Relaxed structures from a DFT study of Mo((CH3)3CN) adsorbed on Mo(111)

They can include metastable forms and reference structures, such as a clean host or a free molecule. Learned potentials proposed many of the starting structures, and made any amorphous part.

A slab (C4H9Mo85N), relaxed in rev-vdW-DF2 with the first 42 atoms held:
99
Lattice="11.7814 0 0 -5.8907 10.203 0 0 0 27.5" pbc="T T F"
Mo 9.257 0.486 6
Mo 1.683 1.943 6
Mo 5.891 3.401 6
Mo -1.683 4.859 6
Mo 2.525 6.316 6
Mo 6.732 7.774 6
Mo -0.841 9.231 6
Mo 6.732 0.972 6.909
Mo -0.841 2.429 6.909
Mo 3.366 3.887 6.909
Mo 7.574 5.344 6.909
Mo 0 6.802 6.909
Mo 4.208 8.26 6.909
Mo -3.366 9.717 6.909
Mo 0 0 7.818
Mo 4.208 1.458 7.818
Mo 8.415 2.915 7.818
Mo 0.842 4.373 7.818
Mo 5.049 5.83 7.818
Mo -2.525 7.288 7.818
Mo 1.683 8.745 7.818
Mo 9.257 0.486 8.727
Mo 1.683 1.943 8.727
Mo 5.891 3.401 8.727
Mo -1.683 4.859 8.727
Mo 2.525 6.316 8.727
Mo 6.732 7.774 8.727
Mo -0.841 9.231 8.727
Mo 6.732 0.972 9.636
Mo -0.841 2.429 9.636
Mo 3.366 3.887 9.636
Mo 7.574 5.344 9.636
Mo 0 6.802 9.636
Mo 4.208 8.26 9.636
Mo -3.366 9.717 9.636
Mo 0 0 10.545
Mo 4.208 1.458 10.545
Mo 8.415 2.915 10.545
Mo 0.842 4.373 10.545
Mo 5.049 5.83 10.545
Mo -2.525 7.288 10.545
Mo 1.683 8.745 10.545
Mo 2.519 6.321 11.434
Mo 9.258 0.484 11.464
Mo 1.682 1.946 11.466
Mo 5.883 3.406 11.467
Mo -1.687 4.86 11.471
Mo 6.734 7.772 11.461
Mo -0.837 9.232 11.475
Mo 6.724 0.972 12.396
Mo -0.844 2.425 12.39
Mo 3.364 3.88 12.4
Mo 7.577 5.342 12.393
Mo -0.011 6.807 12.38
Mo 4.212 8.261 12.377
Mo -3.359 9.709 12.394
Mo 4.186 1.464 13.3
Mo 8.403 2.91 13.291
Mo 0.822 4.381 13.295
Mo 5.042 5.834 13.312
Mo -2.51 7.289 13.297
Mo 1.676 8.735 13.304
Mo -5.888 10.196 13.283
Mo 2.515 6.309 14.171
Mo 9.242 0.48 14.263
Mo 1.666 1.942 14.275
Mo 5.884 3.386 14.272
Mo -1.702 4.863 14.257
Mo 6.753 7.769 14.255
Mo -0.829 9.217 14.304
Mo 6.711 0.986 15.026
Mo -0.855 2.416 15.011
Mo 7.575 5.339 15.022
Mo 4.259 8.28 15.039
Mo -3.37 9.701 15.028
Mo 3.36 3.88 15.076
Mo -0.06 6.791 15.143
Mo 8.392 2.905 15.74
Mo 4.184 1.459 15.763
Mo 0.784 4.315 15.825
Mo 5.058 5.874 15.822
Mo -2.624 7.308 15.827
Mo 1.761 8.797 15.799
Mo -5.882 10.195 15.758
Mo 2.463 6.385 16.571
N 0.506 5.948 17.105
H -2.162 5.961 17.616
H -1.473 7.684 17.806
C -1.56 6.661 18.247
H -0.834 4.007 18.437
C -0.15 6.078 18.425
H 0.755 8.019 18.847
C -0.246 4.689 19.073
H 0.76 4.26 19.2
H -2.096 6.769 19.202
C 0.67 7.023 19.314
H 1.686 6.624 19.47
H -0.727 4.745 20.063
H 0.202 7.145 20.304

A slab (C4H9Mo85N), relaxed in rev-vdW-DF2 with the first 42 atoms held:
99
Lattice="11.7814 0 0 -5.8907 10.203 0 0 0 27.5" pbc="T T F"
Mo 9.257 0.486 6
Mo 1.683 1.943 6
Mo 5.891 3.401 6
Mo -1.683 4.859 6
Mo 2.525 6.316 6
Mo 6.732 7.774 6
Mo -0.841 9.231 6
Mo 6.732 0.972 6.909
Mo -0.841 2.429 6.909
Mo 3.366 3.887 6.909
Mo 7.574 5.344 6.909
Mo 0 6.802 6.909
Mo 4.208 8.26 6.909
Mo -3.366 9.717 6.909
Mo 0 0 7.818
Mo 4.208 1.458 7.818
Mo 8.415 2.915 7.818
Mo 0.842 4.373 7.818
Mo 5.049 5.83 7.818
Mo -2.525 7.288 7.818
Mo 1.683 8.745 7.818
Mo 9.257 0.486 8.727
Mo 1.683 1.943 8.727
Mo 5.891 3.401 8.727
Mo -1.683 4.859 8.727
Mo 2.525 6.316 8.727
Mo 6.732 7.774 8.727
Mo -0.841 9.231 8.727
Mo 6.732 0.972 9.636
Mo -0.841 2.429 9.636
Mo 3.366 3.887 9.636
Mo 7.574 5.344 9.636
Mo 0 6.802 9.636
Mo 4.208 8.26 9.636
Mo -3.366 9.717 9.636
Mo 0 0 10.545
Mo 4.208 1.458 10.545
Mo 8.415 2.915 10.545
Mo 0.842 4.373 10.545
Mo 5.049 5.83 10.545
Mo -2.525 7.288 10.545
Mo 1.683 8.745 10.545
Mo 6.727 7.779 11.434
Mo 9.261 0.486 11.475
Mo 1.684 1.942 11.464
Mo 5.89 3.403 11.466
Mo -1.69 4.863 11.467
Mo 2.52 6.318 11.471
Mo -0.84 9.23 11.461
Mo 6.739 0.964 12.394
Mo -0.85 2.43 12.396
Mo 3.364 3.883 12.39
Mo 7.571 5.338 12.4
Mo 0.003 6.8 12.393
Mo 4.197 8.265 12.38
Mo -3.362 9.718 12.377
Mo 4.21 1.451 13.283
Mo 8.393 2.922 13.3
Mo 0.829 4.368 13.291
Mo 5.03 5.839 13.295
Mo -2.532 7.292 13.312
Mo 1.698 8.747 13.297
Mo 5.884 10.193 13.304
Mo 6.722 7.767 14.171
Mo 9.27 0.472 14.304
Mo 1.668 1.938 14.263
Mo 5.874 3.4 14.275
Mo -1.69 4.844 14.272
Mo 2.505 6.321 14.257
Mo -0.821 9.226 14.255
Mo 6.728 0.956 15.028
Mo -0.862 2.444 15.026
Mo 3.352 3.874 15.011
Mo 0.001 6.797 15.023
Mo -3.314 9.738 15.039
Mo 7.567 5.338 15.076
Mo 4.148 8.249 15.143
Mo 0.818 4.363 15.74
Mo 0.078 0.052 15.8
Mo 4.216 1.45 15.758
Mo 8.392 2.917 15.763
Mo 4.991 5.773 15.826
Mo -2.515 7.332 15.823
Mo 1.584 8.767 15.827
Mo 6.671 7.843 16.571
N 4.714 7.407 17.106
H 2.045 7.424 17.614
H 2.737 9.146 17.802
C 2.648 8.124 18.244
H 3.367 5.469 18.434
C 4.056 7.538 18.424
H 4.966 9.476 18.849
C 3.955 6.15 19.073
H 4.96 5.718 19.202
H 2.111 8.235 19.199
C 4.877 8.481 19.316
H 5.893 8.079 19.472
H 3.472 6.206 20.061
H 4.409 8.603 20.305

A slab (C4H9Mo85N), relaxed in rev-vdW-DF2 with the first 42 atoms held:
99
Lattice="11.7814 0 0 -5.8907 10.203 0 0 0 27.5" pbc="T T F"
Mo 9.257 0.486 6
Mo 1.683 1.943 6
Mo 5.891 3.401 6
Mo -1.683 4.859 6
Mo 2.525 6.316 6
Mo 6.732 7.774 6
Mo -0.841 9.231 6
Mo 6.732 0.972 6.909
Mo -0.841 2.429 6.909
Mo 3.366 3.887 6.909
Mo 7.574 5.344 6.909
Mo 0 6.802 6.909
Mo 4.208 8.26 6.909
Mo -3.366 9.717 6.909
Mo 0 0 7.818
Mo 4.208 1.458 7.818
Mo 8.415 2.915 7.818
Mo 0.842 4.373 7.818
Mo 5.049 5.83 7.818
Mo -2.525 7.288 7.818
Mo 1.683 8.745 7.818
Mo 9.257 0.486 8.727
Mo 1.683 1.943 8.727
Mo 5.891 3.401 8.727
Mo -1.683 4.859 8.727
Mo 2.525 6.316 8.727
Mo 6.732 7.774 8.727
Mo -0.841 9.231 8.727
Mo 6.732 0.972 9.636
Mo -0.841 2.429 9.636
Mo 3.366 3.887 9.636
Mo 7.574 5.344 9.636
Mo 0 6.802 9.636
Mo 4.208 8.26 9.636
Mo -3.366 9.717 9.636
Mo 0 0 10.545
Mo 4.208 1.458 10.545
Mo 8.415 2.915 10.545
Mo 0.842 4.373 10.545
Mo 5.049 5.83 10.545
Mo -2.525 7.288 10.545
Mo 1.683 8.745 10.545
Mo -0.839 9.237 11.437
Mo 9.254 0.488 11.467
Mo 1.684 1.949 11.464
Mo 5.894 3.397 11.473
Mo -1.682 4.864 11.464
Mo 2.522 6.32 11.47
Mo 6.732 7.771 11.465
Mo 6.727 0.98 12.38
Mo -0.848 2.429 12.387
Mo 3.368 3.888 12.399
Mo 7.57 5.333 12.399
Mo 0.007 6.801 12.398
Mo 4.212 8.25 12.39
Mo -3.376 9.713 12.378
Mo 0.002 0.007 13.287
Mo 4.211 1.452 13.301
Mo 8.404 2.9 13.296
Mo 0.826 4.38 13.296
Mo 5.053 5.825 13.29
Mo -2.529 7.288 13.309
Mo 1.683 8.762 13.297
Mo 9.248 0.473 14.247
Mo -0.842 9.229 14.174
Mo 1.69 1.956 14.268
Mo 5.899 3.382 14.307
Mo -1.701 4.852 14.256
Mo 2.525 6.302 14.28
Mo 6.719 7.76 14.268
Mo -0.856 2.427 15.012
Mo 3.357 3.904 15.03
Mo 7.578 5.331 15.038
Mo 4.217 8.257 15.015
Mo -3.425 9.705 15.04
Mo 6.775 0.99 15.147
Mo -0.007 6.79 15.073
Mo 5.035 5.827 15.742
Mo 0.006 0.017 15.755
Mo 4.099 1.452 15.797
Mo 8.49 2.974 15.823
Mo 0.817 4.371 15.762
Mo -2.564 7.304 15.825
Mo 1.751 8.728 15.825
Mo -0.848 9.314 16.575
N 0.96 10.181 17.106
H 8.937 1.638 17.621
H 7.331 2.568 17.798
C 8.028 1.819 18.246
C 7.279 0.491 18.426
H 3.206 9.489 18.451
H 5.367 1.46 18.837
C 2.319 9.664 19.083
H 8.378 2.24 19.201
H 1.794 8.704 19.21
C 6.045 0.729 19.308
H -0.4 9.99 19.461
H 2.658 10.008 20.073
H 6.332 1.113 20.299

A slab (C4H9Mo85N), relaxed in rev-vdW-DF2 with the first 42 atoms held:
99
Lattice="11.7814 0 0 -5.8907 10.203 0 0 0 27.5" pbc="T T F"
Mo 9.257 0.486 6
Mo 1.683 1.943 6
Mo 5.891 3.401 6
Mo -1.683 4.859 6
Mo 2.525 6.316 6
Mo 6.732 7.774 6
Mo -0.841 9.231 6
Mo 6.732 0.972 6.909
Mo -0.841 2.429 6.909
Mo 3.366 3.887 6.909
Mo 7.574 5.344 6.909
Mo 0 6.802 6.909
Mo 4.208 8.26 6.909
Mo -3.366 9.717 6.909
Mo 0 0 7.818
Mo 4.208 1.458 7.818
Mo 8.415 2.915 7.818
Mo 0.842 4.373 7.818
Mo 5.049 5.83 7.818
Mo -2.525 7.288 7.818
Mo 1.683 8.745 7.818
Mo 9.257 0.486 8.727
Mo 1.683 1.943 8.727
Mo 5.891 3.401 8.727
Mo -1.683 4.859 8.727
Mo 2.525 6.316 8.727
Mo 6.732 7.774 8.727
Mo -0.841 9.231 8.727
Mo 6.732 0.972 9.636
Mo -0.841 2.429 9.636
Mo 3.366 3.887 9.636
Mo 7.574 5.344 9.636
Mo 0 6.802 9.636
Mo 4.208 8.26 9.636
Mo -3.366 9.717 9.636
Mo 0 0 10.545
Mo 4.208 1.458 10.545
Mo 8.415 2.915 10.545
Mo 0.842 4.373 10.545
Mo 5.049 5.83 10.545
Mo -2.525 7.288 10.545
Mo 1.683 8.745 10.545
Mo -1.688 4.863 11.434
Mo 9.256 0.488 11.466
Mo 1.676 1.948 11.467
Mo 5.886 3.403 11.471
Mo 2.526 6.315 11.461
Mo 6.736 7.774 11.475
Mo -0.84 9.229 11.464
Mo 6.73 0.968 12.39
Mo -0.844 2.423 12.4
Mo 3.369 3.885 12.393
Mo 7.563 5.35 12.38
Mo 0.004 6.803 12.377
Mo 4.215 8.252 12.394
Mo -3.375 9.718 12.396
Mo 11.759 0.007 13.301
Mo 4.195 1.452 13.291
Mo 8.396 2.924 13.296
Mo 0.834 4.377 13.312
Mo 5.064 5.832 13.297
Mo -2.532 7.278 13.304
Mo 1.686 8.739 13.283
Mo -1.693 4.852 14.171
Mo 9.24 0.485 14.276
Mo 1.676 1.929 14.272
Mo 5.871 3.406 14.257
Mo 2.545 6.311 14.255
Mo 6.745 7.76 14.304
Mo -0.856 9.226 14.263
Mo 6.718 0.959 15.011
Mo 3.367 3.881 15.022
Mo 0.052 6.823 15.039
Mo 4.204 8.244 15.028
Mo -3.387 9.732 15.026
Mo -0.848 2.423 15.076
Mo 7.514 5.334 15.143
Mo 4.184 1.447 15.74
Mo 11.758 0.002 15.763
Mo 8.357 2.859 15.826
Mo 0.85 4.417 15.822
Mo 4.95 5.851 15.827
Mo -2.446 7.34 15.799
Mo 1.691 8.738 15.758
Mo -1.744 4.928 16.571
N 8.08 4.493 17.106
H 5.414 4.504 17.613
H 6.098 6.229 17.801
C 6.013 5.207 18.244
H 6.743 2.557 18.445
C 7.423 4.628 18.425
H -3.457 6.572 18.84
C 7.33 3.242 19.079
H 8.337 2.815 19.206
H 5.475 5.316 19.198
C 8.242 5.579 19.311
H -2.521 5.182 19.467
H 6.85 3.3 20.068
H 7.775 5.703 20.3
